Relaxed structures from a DFT study of these cases:
- In in place of one Si atom in the top plane of the Si-terminated MnP-type RhSi(011) surface; axes b < a < c
- In in place of one Si atom 1.4 Å below the Si-terminated MnP-type RhSi(011) surface; axes b < a < c
- In in place of one Si atom 2.6 Å below the Si-terminated MnP-type RhSi(011) surface; axes b < a < c
- In in place of one Si atom 4.2 Å below the Si-terminated MnP-type RhSi(011) surface; axes b < a < c

They can include metastable forms, forms that only their symmetry keeps from distorting, and reference structures, such as a clean host or a free molecule. Many lattices were held, and may come from another functional. Learned potentials proposed many of the starting structures, and made any amorphous part.

A slab (1 In, 32 Rh and 31 Si atoms), relaxed in rev-vdW-DF2 with the first 20 atoms held:
64
Lattice="9.0261 0 0 -2.1576 8.7645 0 0 0 23.6" pbc="T T F"
Si 0.008 1.305 5.5
Si 6.682 4.062 5.5
Si 3.442 5.688 5.5
Si 1.09 8.444 5.5
Rh -0.078 3.615 6.226
Rh 4.418 3.594 6.226
Rh -1.174 7.976 6.226
Rh 3.356 7.998 6.226
Rh 2.271 1.739 6.491
Rh 6.801 1.761 6.491
Rh 1.209 6.143 6.491
Rh 5.705 6.121 6.491
Si 4.537 1.292 7.217
Si 2.185 4.05 7.217
Si -1.054 5.675 7.217
Si 5.619 8.432 7.217
Si 1.077 0.468 8.293
Si 7.751 3.225 8.293
Si 4.511 4.85 8.293
Si 2.159 7.607 8.293
Rh 5.499 2.734 9.051
Rh 1.02 2.768 9.06
Rh -0.091 7.115 9.057
Rh 4.455 7.15 9.057
Rh 3.342 0.878 9.276
Rh 7.898 0.925 9.274
Rh 2.307 5.305 9.282
Rh 6.782 5.26 9.286
Si 5.634 0.449 9.983
Si 3.264 3.188 10.003
Si 0.044 4.828 9.996
Si 6.699 7.578 10.004
Si -0.205 2.389 11.106
Si 5.575 4.027 11.098
Si 3.22 6.773 11.1
Si -0.019 8.402 11.101
Rh 2.06 1.949 11.842
Rh 6.542 1.92 11.797
Rh 0.952 6.3 11.815
Rh 5.484 6.342 11.825
Rh 4.395 0.066 11.987
Rh 8.939 0.101 12.026
Rh 7.835 4.445 12.008
Rh 3.343 4.483 12.025
Si 4.315 2.372 12.771
Si 1.089 3.988 12.824
Si -1.267 6.766 12.766
Si 4.498 8.4 12.796
Si 6.748 3.156 13.917
Si 1.199 7.531 13.947
Si 0.924 1.49 13.997
Si 4.326 5.831 13.952
Rh 3.276 1.037 14.488
Rh 2.046 5.394 14.513
Rh 6.681 5.501 14.512
Rh 7.669 0.968 14.551
Rh -0.135 3.549 14.774
Rh 4.567 3.58 14.751
Rh -1.072 7.968 14.788
Rh 3.42 7.918 14.856
Si 5.466 1.482 15.335
Si -0.119 5.853 15.334
Si 5.691 7.485 15.331
In 2.227 3.089 15.98

A slab (1 In, 32 Rh and 31 Si atoms), relaxed in rev-vdW-DF2 with the first 20 atoms held:
64
Lattice="9.0261 0 0 -2.1576 8.7645 0 0 0 23.6" pbc="T T F"
Si 0.008 1.305 5.5
Si 6.682 4.062 5.5
Si 3.442 5.688 5.5
Si 1.09 8.444 5.5
Rh -0.078 3.615 6.226
Rh 4.418 3.594 6.226
Rh -1.174 7.976 6.226
Rh 3.356 7.998 6.226
Rh 2.271 1.739 6.491
Rh 6.801 1.761 6.491
Rh 1.209 6.143 6.491
Rh 5.705 6.121 6.491
Si 4.537 1.292 7.217
Si 2.185 4.05 7.217
Si -1.054 5.675 7.217
Si 5.619 8.432 7.217
Si 1.077 0.468 8.293
Si 7.751 3.225 8.293
Si 4.511 4.85 8.293
Si 2.159 7.607 8.293
Rh 5.501 2.733 9.042
Rh 4.46 7.152 9.046
Rh 1.016 2.77 9.06
Rh -0.095 7.127 9.069
Rh 3.345 0.878 9.286
Rh 7.901 0.926 9.269
Rh 2.313 5.304 9.268
Rh 6.782 5.264 9.286
Si 5.64 0.445 9.982
Si 3.252 3.175 10.02
Si 0.041 4.829 9.961
Si 6.694 7.585 10.024
Si -0.167 2.356 11.135
Si 5.586 4.011 11.082
Si 3.254 6.768 11.097
Si -0.023 8.447 11.136
Rh 0.967 6.316 11.75
Rh 6.588 1.896 11.797
Rh 5.504 6.327 11.835
Rh 2.105 1.997 11.927
Rh 4.409 0.061 11.999
Rh 8.954 0.096 12.012
Rh 3.391 4.472 12.021
Rh 7.82 4.465 11.989
Si 1.031 4.077 12.649
Si 4.395 2.329 12.749
Si -1.254 6.794 12.809
Si 4.534 8.392 12.815
Si 6.792 3.096 13.923
Si 1.224 7.454 13.901
Si 4.401 5.785 13.962
Si 2.246 2.931 14.397
Rh 2.109 5.31 14.46
Rh 6.726 5.419 14.521
Rh 3.354 0.937 14.584
Rh 7.638 0.977 14.672
Rh -0.046 3.505 14.737
Rh 4.552 3.498 14.749
Rh 3.459 7.833 14.836
Rh -0.928 7.774 14.959
Si 5.762 7.441 15.287
Si 5.474 1.413 15.425
Si -0.027 5.713 15.41
In 0.878 1.347 16.126

A slab (1 In, 32 Rh and 31 Si atoms), relaxed in rev-vdW-DF2 with the first 20 atoms held:
64
Lattice="9.0261 0 0 -2.1576 8.7645 0 0 0 23.6" pbc="T T F"
Si 0.008 1.305 5.5
Si 6.682 4.062 5.5
Si 3.442 5.688 5.5
Si 1.09 8.444 5.5
Rh -0.078 3.615 6.226
Rh 4.418 3.594 6.226
Rh -1.174 7.976 6.226
Rh 3.356 7.998 6.226
Rh 2.271 1.739 6.491
Rh 6.801 1.761 6.491
Rh 1.209 6.143 6.491
Rh 5.705 6.121 6.491
Si 4.537 1.292 7.217
Si 2.185 4.05 7.217
Si -1.054 5.675 7.217
Si 5.619 8.432 7.217
Si 1.077 0.468 8.293
Si 7.751 3.225 8.293
Si 4.511 4.85 8.293
Si 2.159 7.607 8.293
Rh 1.001 2.787 9.023
Rh 5.506 2.726 9.064
Rh -0.09 7.105 9.061
Rh 4.436 7.153 9.063
Rh 3.349 0.872 9.238
Rh 7.881 0.925 9.264
Rh 6.78 5.242 9.275
Rh 2.299 5.312 9.286
Si 5.61 0.445 10.036
Si 3.297 3.206 9.961
Si 0.041 4.838 10.031
Si 6.693 7.538 9.96
Si -0.223 2.382 11.101
Si 5.595 3.98 11.14
Si 3.235 6.752 11.137
Si 0.004 8.383 11.106
Rh 2.101 1.978 11.615
Rh 5.508 6.302 11.835
Rh 8.896 0.065 11.901
Rh 6.554 1.888 11.866
Rh 0.965 6.306 11.889
Rh 3.368 4.456 12.026
Rh 4.397 0.054 12.095
Rh 7.856 4.434 12.052
Si 1.112 3.976 12.806
Si 4.53 8.34 12.839
Si 4.279 2.329 12.895
Si -1.266 6.793 12.888
In 1.108 1.224 13.918
Si 6.886 3.055 13.987
Si 4.463 5.718 13.974
Si 1.277 7.469 14.054
Rh 2.195 5.243 14.591
Rh 6.796 5.355 14.612
Rh 7.686 0.85 14.65
Rh 3.509 0.967 14.877
Rh 0.075 3.465 14.899
Rh 4.65 3.496 14.917
Rh 3.518 7.77 14.889
Rh -0.911 7.708 15.127
Si 2.393 3.036 15.44
Si 0.034 5.678 15.447
Si 5.783 7.355 15.404
Si 5.652 1.398 15.519

A slab (1 In, 32 Rh and 31 Si atoms), relaxed in rev-vdW-DF2 with the first 20 atoms held:
64
Lattice="9.0261 0 0 -2.1576 8.7645 0 0 0 23.6" pbc="T T F"
Si 0.008 1.305 5.5
Si 6.682 4.062 5.5
Si 3.442 5.688 5.5
Si 1.09 8.444 5.5
Rh -0.078 3.615 6.226
Rh 4.418 3.594 6.226
Rh -1.174 7.976 6.226
Rh 3.356 7.998 6.226
Rh 2.271 1.739 6.491
Rh 6.801 1.761 6.491
Rh 1.209 6.143 6.491
Rh 5.705 6.121 6.491
Si 4.537 1.292 7.217
Si 2.185 4.05 7.217
Si -1.054 5.675 7.217
Si 5.619 8.432 7.217
Si 1.077 0.468 8.293
Si 7.751 3.225 8.293
Si 4.511 4.85 8.293
Si 2.159 7.607 8.293
Rh 1.003 2.785 9.015
Rh 5.506 2.729 9.074
Rh -0.091 7.108 9.063
Rh 4.455 7.158 9.051
Rh 2.295 5.319 9.249
Rh 3.352 0.871 9.277
Rh 7.894 0.925 9.269
Rh 6.779 5.253 9.274
Si 5.633 0.458 10.027
Si 3.268 3.184 9.986
Si 0.036 4.833 10.024
Si 6.705 7.567 10.01
Si -0.234 2.375 11.079
Si 5.596 4.006 11.122
Si 3.235 6.769 11.087
Si 0.015 8.377 11.119
Rh 1.981 1.954 11.682
Rh 6.614 1.875 11.826
Rh 5.522 6.31 11.829
Rh 3.297 4.576 11.921
Rh 0.941 6.274 11.856
Rh 8.979 0.052 12.035
Rh 2.28 8.707 12.048
Rh 7.854 4.404 12.061
Si 1.128 3.959 12.789
Si -1.256 6.724 12.829
Si 4.568 8.356 12.803
In 4.23 2.38 13.009
Si 1.129 1.354 13.957
Si 6.857 3.061 14.048
Si 4.456 5.617 13.979
Si 1.284 7.48 14.027
Rh 7.802 0.886 14.576
Rh 2.199 5.244 14.576
Rh 6.802 5.362 14.643
Rh 0.103 3.433 14.825
Rh 3.524 7.821 14.827
Rh -0.985 7.867 14.884
Rh 3.34 0.926 15.03
Rh 4.666 3.516 15.306
Si 5.765 7.367 15.32
Si -0.002 5.753 15.357
Si 5.637 1.354 15.512
Si 2.353 3.019 15.512

A slab (1 In, 32 Rh and 31 Si atoms), relaxed in rev-vdW-DF2 with the first 20 atoms held:
64
Lattice="9.0261 0 0 -2.1576 8.7645 0 0 0 23.6" pbc="T T F"
Si 0.008 1.305 5.5
Si 6.682 4.062 5.5
Si 3.442 5.688 5.5
Si 1.09 8.444 5.5
Rh -0.078 3.615 6.226
Rh 4.418 3.594 6.226
Rh -1.174 7.976 6.226
Rh 3.356 7.998 6.226
Rh 2.271 1.739 6.491
Rh 6.801 1.761 6.491
Rh 1.209 6.143 6.491
Rh 5.705 6.121 6.491
Si 4.537 1.292 7.217
Si 2.185 4.05 7.217
Si -1.054 5.675 7.217
Si 5.619 8.432 7.217
Si 1.077 0.468 8.293
Si 7.751 3.225 8.293
Si 4.511 4.85 8.293
Si 2.159 7.607 8.293
Rh 5.47 2.686 8.898
Rh 0.997 2.767 9.07
Rh -0.088 7.116 9.069
Rh 4.451 7.153 9.095
Rh 6.776 5.311 9.15
Rh 3.335 0.865 9.291
Rh 7.895 0.922 9.298
Rh 2.295 5.289 9.298
Si 3.24 3.172 10.032
Si 6.709 7.575 10.042
Si 5.636 0.477 10.053
Si -0.018 4.823 10.071
Si -0.156 2.336 11.147
In 5.691 3.991 11.138
Si 3.243 6.726 11.133
Si 0.032 8.369 11.133
Rh 2.112 1.913 11.883
Rh 0.986 6.281 11.854
Rh 5.5 6.431 11.936
Rh 6.672 1.745 11.978
Rh 4.44 0.008 12.075
Rh 0.005 0.053 12.103
Rh 3.309 4.464 12.132
Rh -0.989 4.352 12.234
Si 4.351 2.283 12.869
Si 1.178 3.945 12.939
Si -1.209 6.709 12.851
Si 4.545 8.345 12.927
Si 1.002 1.349 14.035
Si 4.408 5.737 14.034
Si 1.275 7.424 14.02
Si 6.862 3.062 14.057
Rh 6.761 5.386 14.628
Rh 7.768 0.87 14.706
Rh 3.343 0.979 14.659
Rh 2.175 5.249 14.749
Rh 4.584 3.482 14.876
Rh -1 7.864 14.896
Rh 0.056 3.434 14.955
Rh 3.475 7.826 14.956
Si 5.565 1.391 15.433
Si -0.039 5.767 15.412
Si 5.754 7.376 15.431
Si 2.323 2.975 15.461
